Relaxed surfaces of Co4Rh2O9 (P-3c1)

Miller indices refer to the conventional cell with roughly a = 4.9 Å, c = 13.2 Å. A slab's termination, or an adsorbate's site, needn't be the most stable one. Unless it was free, the lattice is the bulk crystal's, which may come from another functional.

A (0001) slab (8 Co, 18 O and 4 Rh atoms), relaxed in r2SCAN:
30
Lattice="4.8962 0 0 -2.4481 4.2402 0 0 0 27.1794" pbc="T T F"
Co -0.002 2.822 7.57
O 3.288 0.037 8.047
O 0.837 1.365 8.047
O 3.213 2.824 8.047
Co 2.446 4.236 9.027
Rh 2.446 1.409 9.229
O 1.423 0.024 10.278
O 4.157 1.215 10.278
O 1.759 2.988 10.278
Rh -0.002 2.822 11.187
Co 2.446 4.236 11.602
O 0.753 1.508 12.526
O -1.517 2.826 12.526
O 0.759 4.133 12.526
Co 2.446 1.409 13.38
Co -0.002 2.822 13.776
O 1.686 0.098 14.63
O 3.962 1.406 14.63
O 1.691 2.723 14.63
Co 2.446 4.236 15.555
Rh 2.446 1.409 15.969
O 0.685 1.244 16.878
O -1.713 3.017 16.878
O 1.022 4.207 16.878
Rh -0.002 2.822 17.927
Co 2.446 4.236 18.13
O -0.769 1.407 19.11
O 1.607 2.866 19.11
O -0.844 4.194 19.11
Co 2.446 1.409 19.587

A (01-12) slab (24 Co, 54 O and 12 Rh atoms), relaxed in r2SCAN:
90
Lattice="4.8962 0 0 0 15.7147 0 0 0 23.7487" pbc="T T F"
O 3.218 4.776 7.227
O 4.126 12.633 7.227
O 4.22 2.142 7.266
O 4.147 7.275 7.292
O 3.124 9.999 7.266
O 3.197 15.132 7.292
Rh 2.503 1.247 7.593
Rh 4.841 9.104 7.593
Co 4.802 3.887 7.678
Co 2.562 6.499 7.713
Co 2.543 11.745 7.678
Co 4.783 14.356 7.713
O 0.908 0.123 8.3
O 1.396 2.796 8.259
O 0.915 5.434 8.26
O 1.54 7.98 8.3
O 1.052 10.653 8.259
O 1.533 13.291 8.26
Co 0.005 1.681 8.979
Rh 2.433 4.313 9.002
Co 0.025 6.934 8.995
Co 2.443 9.538 8.979
Rh 0.015 12.17 9.002
Co 2.423 14.791 8.995
O 4.169 3.405 9.347
O 3.175 11.263 9.347
O 3.191 0.836 9.405
O 3.233 6.137 9.411
O 4.153 8.693 9.405
O 4.111 13.994 9.411
O 0.767 7.027 10.743
O 1.681 14.884 10.743
O 0.755 1.702 10.798
O 1.693 9.559 10.798
O 1.728 4.416 10.862
O 0.72 12.274 10.862
Co 2.431 0.937 11.166
Rh 4.892 3.532 11.184
Co 2.433 6.182 11.171
Co 0.017 8.795 11.166
Rh 2.452 11.389 11.184
Co 0.015 14.04 11.171
O 3.368 7.736 11.843
O 3.976 15.593 11.843
O 3.368 2.41 11.905
O 3.839 5.073 11.874
O 3.976 10.267 11.905
O 3.505 12.93 11.874
Co 0.017 1.351 12.583
Co 2.433 3.963 12.578
Rh 4.892 6.614 12.564
Co 2.431 9.208 12.583
Co 0.015 11.821 12.578
Rh 2.452 14.471 12.564
O 1.728 5.729 12.887
O 0.72 13.586 12.887
O 1.693 0.586 12.951
O 0.767 3.119 13.005
O 0.755 8.444 12.951
O 1.681 10.976 13.005
O 4.153 1.453 14.344
O 3.233 4.009 14.337
O 3.191 9.31 14.344
O 4.111 11.866 14.337
O 4.169 6.74 14.401
O 3.175 14.598 14.401
Rh 2.433 5.832 14.747
Rh 0.015 13.69 14.747
Co 2.443 0.607 14.77
Co 0.025 3.212 14.754
Co 0.005 8.465 14.77
Co 2.423 11.069 14.754
O 1.54 2.166 15.449
O 0.908 10.023 15.449
O 0.915 4.712 15.489
O 1.396 7.35 15.49
O 1.533 12.569 15.489
O 1.052 15.207 15.49
Co 2.562 3.647 16.036
Co 4.783 11.504 16.036
Co 4.802 6.258 16.071
Co 2.543 14.116 16.071
Rh 4.841 1.041 16.156
Rh 2.503 8.899 16.156
O 3.124 0.147 16.483
O 4.147 2.871 16.457
O 3.218 5.37 16.521
O 4.22 8.004 16.483
O 3.197 10.728 16.457
O 4.126 13.227 16.521

A (10-14) slab (32 Co, 72 O and 16 Rh atoms), relaxed in r2SCAN:
120
Lattice="4.8962 0 0 0 21.5106 0 0 0 24.85" pbc="T T F"
O 1.616 2.435 7.277
O 3.431 6.242 7.308
O 3.278 13.206 7.273
O 0.724 5.152 7.909
O 4.13 1.358 8.04
O 0.772 12.11 8.036
O 4.22 15.943 7.958
Rh 0.124 3.244 8.097
O 4.154 8.69 8.099
Rh 4.795 13.977 8.101
O 0.748 19.398 8.131
Co 4.784 6.884 8.242
Co 0.043 10.442 8.387
Co 0.09 17.662 8.409
Co 4.86 21.209 8.39
Rh 2.421 5.556 8.74
Rh 2.462 16.296 8.731
Co 2.496 1.951 8.752
Co 2.405 12.702 8.75
Co 2.386 19.826 8.848
O 1.703 0.138 8.938
Co 2.535 9.054 8.851
O 3.198 10.894 8.938
O 3.196 3.71 9.007
O 1.705 14.456 9.011
O 3.19 18.152 8.998
O 1.683 7.388 9.053
O 1.038 2.752 9.776
O 0.955 9.832 9.805
O 3.862 13.506 9.778
O 3.948 20.593 9.805
O 3.974 6.35 9.875
O 0.95 17.072 9.883
O 3.16 1.806 10.569
O 3.202 8.848 10.641
O 1.737 12.559 10.572
O 1.694 19.603 10.648
O 1.671 5.329 10.656
O 3.208 16.098 10.652
Co 2.452 3.585 10.815
Co 2.446 7.111 10.847
Rh 2.448 10.722 10.83
Co 2.44 14.334 10.811
Co 2.454 17.877 10.848
Rh 2.451 21.482 10.833
Rh 4.895 2.225 11.391
Co 0.006 5.781 11.408
Co 0.005 9.342 11.403
Rh 0 12.977 11.395
Co 0.001 16.531 11.408
Co 0 20.105 11.408
O 4.136 4.069 11.634
O 0.756 7.576 11.598
O 0.763 14.821 11.638
O 4.148 18.335 11.587
O 0.695 0.373 11.662
O 4.203 11.125 11.659
O 1.532 3.051 12.438
O 3.365 6.536 12.412
O 1.407 10.168 12.423
O 3.363 13.808 12.44
O 1.533 17.291 12.41
O 3.49 20.93 12.427
O 0.76 5.519 13.216
O 4.201 9.214 13.188
O 4.133 16.277 13.212
O 0.693 19.973 13.191
O 4.141 2.011 13.252
O 0.749 12.763 13.263
Co 4.892 0.245 13.447
Co 4.891 3.807 13.442
Co 0 10.993 13.442
Co 4.896 14.567 13.442
Rh 0.002 7.363 13.459
Rh 0 18.121 13.455
Co 2.45 2.476 14.003
Co 2.444 6.003 14.035
Rh 2.445 9.617 14.017
Co 2.443 13.221 14.002
Co 2.456 16.764 14.039
Rh 2.448 20.376 14.02
O 1.694 0.739 14.209
O 3.226 4.258 14.194
O 3.203 11.495 14.202
O 1.688 15 14.197
O 1.737 7.782 14.281
O 3.159 18.539 14.278
O 0.922 3.238 14.975
O 0.948 10.505 15.045
O 3.946 14.026 14.967
O 3.941 21.266 15.045
O 3.858 6.836 15.074
O 1.034 17.592 15.072
O 3.213 2.199 15.797
O 1.7 5.877 15.842
O 3.192 16.642 15.839
O 3.193 9.449 15.912
O 1.707 12.946 15.852
O 1.698 20.204 15.912
Co 2.361 0.534 15.999
Co 2.51 11.272 16.002
Rh 2.475 4.031 16.11
Co 2.4 7.636 16.098
Rh 2.434 14.802 16.119
Co 2.491 18.396 16.1
Co 4.806 13.436 16.441
Co 0.036 9.889 16.46
Co 4.854 20.656 16.463
Co 0.112 2.703 16.608
O 4.148 11.701 16.719
Rh 0.101 17.121 16.749
O 0.742 0.897 16.751
Rh 4.772 6.343 16.752
O 0.766 8.23 16.81
O 4.125 18.988 16.814
O 4.172 4.435 16.941
O 0.676 15.155 16.892
O 1.466 3.346 17.542
O 3.28 7.153 17.573
O 1.618 17.892 17.577

A (10-10) slab (24 Co, 54 O and 12 Rh atoms), relaxed in r2SCAN:
90
Lattice="4.8962 0 0 0 13.2301 0 0 0 27.0607" pbc="T T F"
O 3.456 10.22 7.093
O 3.255 5.586 7.347
Co 4.885 11.176 7.403
O 1.573 12.222 7.4
Co 4.869 4.73 7.52
O 4.166 3.311 8.301
O 0.779 9.848 8.284
Rh 2.425 4.177 8.535
Rh 2.412 10.849 8.548
O 3.969 12.18 8.632
Co 2.302 0.141 8.702
O 0.708 0.99 8.748
O 0.949 5.555 8.706
Co 2.59 6.745 8.7
O 4.202 7.57 8.752
Rh 4.86 2.382 9.913
Rh 0.047 8.991 9.899
O 3.318 1.053 10
O 3.255 5.56 9.966
O 1.585 7.664 10.014
O 1.625 12.156 9.953
Co 4.868 13.052 10.038
Co 0.02 6.438 10.075
O 1.712 3.287 10.171
O 3.191 9.915 10.154
O 0.715 1.09 11.32
O 4.177 7.71 11.33
Co 2.425 2.003 11.404
O 3.829 3.317 11.379
Co 2.435 4.62 11.417
Co 2.475 8.626 11.399
O 1.07 9.937 11.368
Co 2.461 11.242 11.413
O 4.125 12.182 11.536
O 0.772 5.562 11.554
O 1.739 3.308 12.624
O 3.159 9.93 12.615
Co 4.885 0.204 12.832
Rh 4.888 4.219 12.826
O 3.373 5.553 12.825
Co 0.01 6.818 12.839
Rh 0.009 10.838 12.815
O 1.526 12.171 12.821
O 3.199 1.064 12.924
O 1.697 7.683 12.917
O 0.751 5.547 14.144
O 4.146 12.166 14.137
O 0.922 1.059 14.24
Rh 2.439 2.392 14.246
Co 2.438 6.412 14.222
O 3.972 7.677 14.236
Rh 2.457 9.011 14.235
Co 2.46 13.026 14.229
O 4.185 3.301 14.445
O 0.709 9.922 14.437
O 3.219 1.048 15.525
O 1.676 7.668 15.507
Co 4.883 1.988 15.648
Co 0.013 8.61 15.644
O 1.378 3.293 15.692
Co 4.869 4.604 15.662
O 3.167 5.52 15.73
O 3.516 9.913 15.682
Co 0.023 11.227 15.657
O 1.733 12.14 15.741
O 4.153 3.315 16.907
O 0.736 9.943 16.889
Co 2.476 0.178 17.023
O 0.863 5.566 17.047
Co 2.428 6.792 16.985
O 0.823 1.074 17.108
O 4.09 7.67 17.095
Rh 2.485 10.848 17.148
O 4.026 12.177 17.06
Rh 2.401 4.239 17.162
O 3.142 5.66 18.309
O 1.74 12.24 18.313
O 3.375 1.05 18.428
Co 4.755 6.485 18.36
O 1.499 7.675 18.355
Co 0.146 13.089 18.359
Rh 0.036 2.381 18.512
Rh 0.023 9.053 18.525
O 1.669 3.382 18.777
O 3.178 9.919 18.76
Co 2.476 8.5 19.54
O 0.875 1.008 19.661
Co 2.459 2.054 19.658
O 4.089 7.644 19.714
O 3.889 3.01 19.968
